Relaxed structures from a DFT study of Al(CH3)Cl adsorbed on Al-terminated θ-CuAl2(001)

They can include metastable forms and reference structures, such as a clean host or a free molecule. Learned potentials proposed many of the starting structures, and made any amorphous part.

A slab (Al65CClCu24H3), relaxed in rev-vdW-DF2 with the first 48 atoms held:
94
Lattice="12.0884 0 0 0 12.0884 0 0 0 25" pbc="T T F"
Al 3.979 0.957 6
Al 10.023 0.957 6
Al 0.957 2.065 6
Al 7.001 2.065 6
Al 5.088 3.979 6
Al 11.132 3.979 6
Al 2.065 5.088 6
Al 8.11 5.088 6
Al 3.979 7.001 6
Al 10.023 7.001 6
Al 0.957 8.11 6
Al 7.001 8.11 6
Al 5.088 10.023 6
Al 11.132 10.023 6
Al 2.065 11.132 6
Al 8.11 11.132 6
Cu 0 0 7.218
Cu 6.044 0 7.218
Cu 3.022 3.022 7.218
Cu 9.066 3.022 7.218
Cu 0 6.044 7.218
Cu 6.044 6.044 7.218
Cu 3.022 9.066 7.218
Cu 9.066 9.066 7.218
Al 2.065 0.957 8.435
Al 8.11 0.957 8.435
Al 5.088 2.065 8.435
Al 11.132 2.065 8.435
Al 0.957 3.979 8.435
Al 7.001 3.979 8.435
Al 3.979 5.088 8.435
Al 10.023 5.088 8.435
Al 2.065 7.001 8.435
Al 8.11 7.001 8.435
Al 5.088 8.11 8.435
Al 11.132 8.11 8.435
Al 0.957 10.023 8.435
Al 7.001 10.023 8.435
Al 3.979 11.132 8.435
Al 10.023 11.132 8.435
Cu 0 0 9.653
Cu 6.044 0 9.653
Cu 3.022 3.022 9.653
Cu 9.066 3.022 9.653
Cu 0 6.044 9.653
Cu 6.044 6.044 9.653
Cu 3.022 9.066 9.653
Cu 9.066 9.066 9.653
Al 3.934 0.918 10.803
Al 10.011 0.954 10.827
Al 0.942 2.084 10.798
Al 6.982 2.085 10.807
Al 5.092 3.975 10.827
Al 11.153 3.985 10.808
Al 2.075 5.108 10.81
Al 8.149 5.132 10.803
Al 3.959 6.991 10.81
Al 10.065 7.048 10.847
Al 6.982 8.125 10.798
Al 5.082 10.002 10.808
Al 2.019 11.09 10.846
Al 8.112 11.144 10.827
Al 0.945 8.121 10.924
Al 11.159 9.996 10.87
Cu 12.065 0.012 12.121
Cu 3.028 3.016 12.116
Cu 9.075 3.045 12.12
Cu 6.051 6.038 12.116
Cu 0.026 6.08 12.144
Cu 2.987 9.04 12.143
Cu 9.055 9.09 12.121
Cu 6.022 12.08 12.12
Al 2.08 0.967 13.096
Al 8.094 0.972 13.116
Al 5.122 2.092 13.089
Al 11.188 2.146 13.093
Al 6.974 3.944 13.089
Al 0.975 3.995 13.129
Al 10.003 5.111 13.099
Al 3.905 5.161 13.062
Al 8.1 6.987 13.096
Al 5.071 8.092 13.129
Al 6.921 9.967 13.093
Al 3.956 11.152 13.099
Al 9.942 11.213 13.093
Al 2.064 7.003 13.325
Al 10.794 7.841 13.415
Al 1.227 10.361 13.414
Al 0.059 9.01 15.313
Cl 1.696 7.371 15.649
H 10.77 10.42 16.962
C 11.534 9.635 17.074
H 11.091 8.813 17.655
H 0.279 10.055 17.657

A slab (Al65CClCu24H3), relaxed in rev-vdW-DF2 with the first 48 atoms held:
94
Lattice="12.0884 0 0 0 12.0884 0 0 0 25" pbc="T T F"
Al 3.979 0.957 6
Al 10.023 0.957 6
Al 0.957 2.065 6
Al 7.001 2.065 6
Al 5.088 3.979 6
Al 11.132 3.979 6
Al 2.065 5.088 6
Al 8.11 5.088 6
Al 3.979 7.001 6
Al 10.023 7.001 6
Al 0.957 8.11 6
Al 7.001 8.11 6
Al 5.088 10.023 6
Al 11.132 10.023 6
Al 2.065 11.132 6
Al 8.11 11.132 6
Cu 0 0 7.218
Cu 6.044 0 7.218
Cu 3.022 3.022 7.218
Cu 9.066 3.022 7.218
Cu 0 6.044 7.218
Cu 6.044 6.044 7.218
Cu 3.022 9.066 7.218
Cu 9.066 9.066 7.218
Al 2.065 0.957 8.435
Al 8.11 0.957 8.435
Al 5.088 2.065 8.435
Al 11.132 2.065 8.435
Al 0.957 3.979 8.435
Al 7.001 3.979 8.435
Al 3.979 5.088 8.435
Al 10.023 5.088 8.435
Al 2.065 7.001 8.435
Al 8.11 7.001 8.435
Al 5.088 8.11 8.435
Al 11.132 8.11 8.435
Al 0.957 10.023 8.435
Al 7.001 10.023 8.435
Al 3.979 11.132 8.435
Al 10.023 11.132 8.435
Cu 0 0 9.653
Cu 6.044 0 9.653
Cu 3.022 3.022 9.653
Cu 9.066 3.022 9.653
Cu 0 6.044 9.653
Cu 6.044 6.044 9.653
Cu 3.022 9.066 9.653
Cu 9.066 9.066 9.653
Al 3.975 0.943 10.802
Al 10.009 0.946 10.816
Al 0.948 2.08 10.809
Al 6.988 2.075 10.818
Al 5.09 3.97 10.81
Al 11.137 3.961 10.825
Al 2.079 5.114 10.801
Al 8.102 5.096 10.822
Al 9.994 6.982 10.793
Al 6.981 8.127 10.784
Al 5.093 10.011 10.823
Al 11.15 9.98 10.764
Al 2.095 11.134 10.826
Al 8.118 11.136 10.812
Al 3.964 7.025 10.907
Al 0.987 8.065 10.87
Cu 0.006 0.019 12.11
Cu 3.024 3.006 12.097
Cu 9.062 3.021 12.133
Cu 6.015 6.034 12.131
Cu 12.035 6.007 12.105
Cu 9.076 9.062 12.096
Cu 6.063 12.085 12.119
Cu 3.048 9.055 12.241
Al 0.759 9.965 12.998
Al 2.108 0.93 13.091
Al 8.168 0.907 13.094
Al 5.093 2.064 13.11
Al 11.189 2.123 13.091
Al 6.944 3.924 13.1
Al 0.971 3.967 13.12
Al 3.885 5.106 13.062
Al 9.913 5.15 13.086
Al 8.075 7.03 13.117
Al 11.082 8.044 13.132
Al 6.984 9.979 13.062
Al 10.019 11.137 13.088
Al 3.995 11.194 13.14
Al 1.877 6.858 13.318
Al 5.217 8.082 13.264
Al 2.738 8.841 14.759
Cl 4.706 7.84 15.574
H 1.374 10.672 16.029
C 2.189 9.977 16.28
H 3.044 10.567 16.645
H 1.844 9.327 17.1

A slab (Al65CClCu24H3), relaxed in rev-vdW-DF2 with the first 48 atoms held:
94
Lattice="12.0884 0 0 0 12.0884 0 0 0 25" pbc="T T F"
Al 3.979 0.957 6
Al 10.023 0.957 6
Al 0.957 2.065 6
Al 7.001 2.065 6
Al 5.088 3.979 6
Al 11.132 3.979 6
Al 2.065 5.088 6
Al 8.11 5.088 6
Al 3.979 7.001 6
Al 10.023 7.001 6
Al 0.957 8.11 6
Al 7.001 8.11 6
Al 5.088 10.023 6
Al 11.132 10.023 6
Al 2.065 11.132 6
Al 8.11 11.132 6
Cu 0 0 7.218
Cu 6.044 0 7.218
Cu 3.022 3.022 7.218
Cu 9.066 3.022 7.218
Cu 0 6.044 7.218
Cu 6.044 6.044 7.218
Cu 3.022 9.066 7.218
Cu 9.066 9.066 7.218
Al 2.065 0.957 8.435
Al 8.11 0.957 8.435
Al 5.088 2.065 8.435
Al 11.132 2.065 8.435
Al 0.957 3.979 8.435
Al 7.001 3.979 8.435
Al 3.979 5.088 8.435
Al 10.023 5.088 8.435
Al 2.065 7.001 8.435
Al 8.11 7.001 8.435
Al 5.088 8.11 8.435
Al 11.132 8.11 8.435
Al 0.957 10.023 8.435
Al 7.001 10.023 8.435
Al 3.979 11.132 8.435
Al 10.023 11.132 8.435
Cu 0 0 9.653
Cu 6.044 0 9.653
Cu 3.022 3.022 9.653
Cu 9.066 3.022 9.653
Cu 0 6.044 9.653
Cu 6.044 6.044 9.653
Cu 3.022 9.066 9.653
Cu 9.066 9.066 9.653
Al 3.981 0.962 10.834
Al 10.008 0.96 10.818
Al 0.942 2.081 10.811
Al 6.995 2.099 10.816
Al 5.11 3.985 10.819
Al 11.131 3.978 10.823
Al 2.079 5.097 10.814
Al 3.968 6.986 10.813
Al 9.985 6.976 10.796
Al 0.937 8.122 10.816
Al 6.985 8.123 10.809
Al 5.093 10.021 10.805
Al 11.129 10.015 10.824
Al 2.08 11.15 10.817
Al 8.118 11.155 10.813
Al 8.079 5.069 10.902
Cu 6.042 0.034 12.125
Cu 12.082 0.006 12.125
Cu 3.023 3.023 12.123
Cu 9.055 3.041 12.115
Cu 0.005 6.051 12.113
Cu 6.058 6.063 12.136
Cu 3.001 9.069 12.121
Cu 9.043 9.067 12.132
Al 2.099 0.919 13.098
Al 8.134 0.968 13.117
Al 11.144 2.103 13.112
Al 5.19 2.195 13.059
Al 0.922 3.948 13.101
Al 3.982 5.097 13.124
Al 9.96 5.219 13.051
Al 2.116 6.947 13.089
Al 11.131 8.123 13.106
Al 5.085 8.161 13.088
Al 0.895 9.983 13.092
Al 6.939 10.029 13.08
Al 3.957 11.152 13.11
Al 9.976 11.18 13.101
Al 7.986 7.154 13.29
Al 7.055 4.074 13.411
Al 8.476 5.081 15.326
Cl 7.742 7.283 15.675
H 9.806 3.492 16.852
C 9.392 4.505 16.968
H 10.216 5.188 17.224
H 8.686 4.491 17.814

A slab (Al65CClCu24H3), relaxed in rev-vdW-DF2 with the first 48 atoms held:
94
Lattice="12.0884 0 0 0 12.0884 0 0 0 25" pbc="T T F"
Al 3.979 0.957 6
Al 10.023 0.957 6
Al 0.957 2.065 6
Al 7.001 2.065 6
Al 5.088 3.979 6
Al 11.132 3.979 6
Al 2.065 5.088 6
Al 8.11 5.088 6
Al 3.979 7.001 6
Al 10.023 7.001 6
Al 0.957 8.11 6
Al 7.001 8.11 6
Al 5.088 10.023 6
Al 11.132 10.023 6
Al 2.065 11.132 6
Al 8.11 11.132 6
Cu 0 0 7.218
Cu 6.044 0 7.218
Cu 3.022 3.022 7.218
Cu 9.066 3.022 7.218
Cu 0 6.044 7.218
Cu 6.044 6.044 7.218
Cu 3.022 9.066 7.218
Cu 9.066 9.066 7.218
Al 2.065 0.957 8.435
Al 8.11 0.957 8.435
Al 5.088 2.065 8.435
Al 11.132 2.065 8.435
Al 0.957 3.979 8.435
Al 7.001 3.979 8.435
Al 3.979 5.088 8.435
Al 10.023 5.088 8.435
Al 2.065 7.001 8.435
Al 8.11 7.001 8.435
Al 5.088 8.11 8.435
Al 11.132 8.11 8.435
Al 0.957 10.023 8.435
Al 7.001 10.023 8.435
Al 3.979 11.132 8.435
Al 10.023 11.132 8.435
Cu 0 0 9.653
Cu 6.044 0 9.653
Cu 3.022 3.022 9.653
Cu 9.066 3.022 9.653
Cu 0 6.044 9.653
Cu 6.044 6.044 9.653
Cu 3.022 9.066 9.653
Cu 9.066 9.066 9.653
Al 3.945 0.922 10.773
Al 10.011 0.968 10.812
Al 6.974 2.078 10.793
Al 5.089 3.969 10.824
Al 11.155 3.962 10.792
Al 2.076 5.107 10.801
Al 8.12 5.105 10.819
Al 3.972 6.992 10.823
Al 10.02 6.997 10.819
Al 0.957 8.136 10.805
Al 6.996 8.12 10.817
Al 5.099 10.013 10.813
Al 8.106 11.153 10.776
Al 0.96 2.052 10.878
Al 11.169 10.037 10.855
Al 2.04 11.117 10.86
Cu 3.011 3.041 12.124
Cu 9.037 3.037 12.11
Cu 6.048 6.033 12.135
Cu 12.086 6.068 12.099
Cu 3.067 9.051 12.113
Cu 9.091 9.062 12.125
Cu 6.022 12.075 12.091
Cu 12.085 0.035 12.234
Al 9.794 11.251 13.008
Al 7.995 1.038 13.15
Al 5.063 2.032 13.106
Al 11.117 2.2 13.112
Al 6.918 3.906 13.082
Al 0.928 4.014 13.096
Al 10.023 5.099 13.105
Al 3.915 5.155 13.091
Al 2.057 7.009 13.121
Al 8.164 6.955 13.102
Al 5.173 8.148 13.101
Al 11.24 8.195 13.057
Al 7.005 10.021 13.105
Al 3.93 11.176 13.066
Al 2.188 1.023 13.252
Al 1.147 9.97 13.31
Al 12.086 11.854 14.732
Cl 1.598 1.249 15.573
H 10.197 10.711 16.111
C 10.899 11.54 16.279
H 10.315 0.355 16.515
H 11.523 11.292 17.153

A slab (Al65CClCu24H3), relaxed in rev-vdW-DF2 with the first 48 atoms held:
94
Lattice="12.0884 0 0 0 12.0884 0 0 0 25" pbc="T T F"
Al 3.979 0.957 6
Al 10.023 0.957 6
Al 0.957 2.065 6
Al 7.001 2.065 6
Al 5.088 3.979 6
Al 11.132 3.979 6
Al 2.065 5.088 6
Al 8.11 5.088 6
Al 3.979 7.001 6
Al 10.023 7.001 6
Al 0.957 8.11 6
Al 7.001 8.11 6
Al 5.088 10.023 6
Al 11.132 10.023 6
Al 2.065 11.132 6
Al 8.11 11.132 6
Cu 0 0 7.218
Cu 6.044 0 7.218
Cu 3.022 3.022 7.218
Cu 9.066 3.022 7.218
Cu 0 6.044 7.218
Cu 6.044 6.044 7.218
Cu 3.022 9.066 7.218
Cu 9.066 9.066 7.218
Al 2.065 0.957 8.435
Al 8.11 0.957 8.435
Al 5.088 2.065 8.435
Al 11.132 2.065 8.435
Al 0.957 3.979 8.435
Al 7.001 3.979 8.435
Al 3.979 5.088 8.435
Al 10.023 5.088 8.435
Al 2.065 7.001 8.435
Al 8.11 7.001 8.435
Al 5.088 8.11 8.435
Al 11.132 8.11 8.435
Al 0.957 10.023 8.435
Al 7.001 10.023 8.435
Al 3.979 11.132 8.435
Al 10.023 11.132 8.435
Cu 0 0 9.653
Cu 6.044 0 9.653
Cu 3.022 3.022 9.653
Cu 9.066 3.022 9.653
Cu 0 6.044 9.653
Cu 6.044 6.044 9.653
Cu 3.022 9.066 9.653
Cu 9.066 9.066 9.653
Al 3.942 0.935 10.791
Al 10.027 0.965 10.831
Al 6.969 2.088 10.798
Al 11.162 3.977 10.807
Al 8.123 5.097 10.813
Al 3.965 6.97 10.785
Al 10.016 6.995 10.822
Al 0.963 8.123 10.831
Al 6.984 8.117 10.822
Al 5.083 10.015 10.834
Al 11.152 10.029 10.818
Al 2.062 11.137 10.789
Al 8.121 11.151 10.816
Al 0.965 2.082 10.868
Al 5.054 3.99 10.854
Al 2.072 5.062 10.864
Cu 2.991 2.989 12.089
Cu 9.05 3.028 12.119
Cu 6.036 6.023 12.135
Cu 0.014 6.097 12.12
Cu 3.016 9.042 12.129
Cu 9.063 9.07 12.129
Cu 6.019 12.084 12.129
Cu 0.019 0.055 12.162
Al 2.252 6.844 13.047
Al 3.835 11.221 13.043
Al 8.116 0.931 13.095
Al 5.066 2.075 13.11
Al 11.19 2.202 13.064
Al 6.964 3.921 13.093
Al 10.042 5.101 13.12
Al 8.162 6.946 13.094
Al 5.09 8.089 13.126
Al 11.202 8.217 13.091
Al 6.935 9.964 13.089
Al 0.981 10.077 13.143
Al 9.99 11.176 13.101
Al 0.958 4.132 13.303
Al 2.037 1.053 13.356
Al 4.175 4.851 13.425
Al 2.522 4.046 15.379
Cl 2.23 1.68 15.649
C 2.579 4.675 17.243
H 2.682 5.77 17.279
H 3.432 4.236 17.782
H 1.659 4.396 17.78
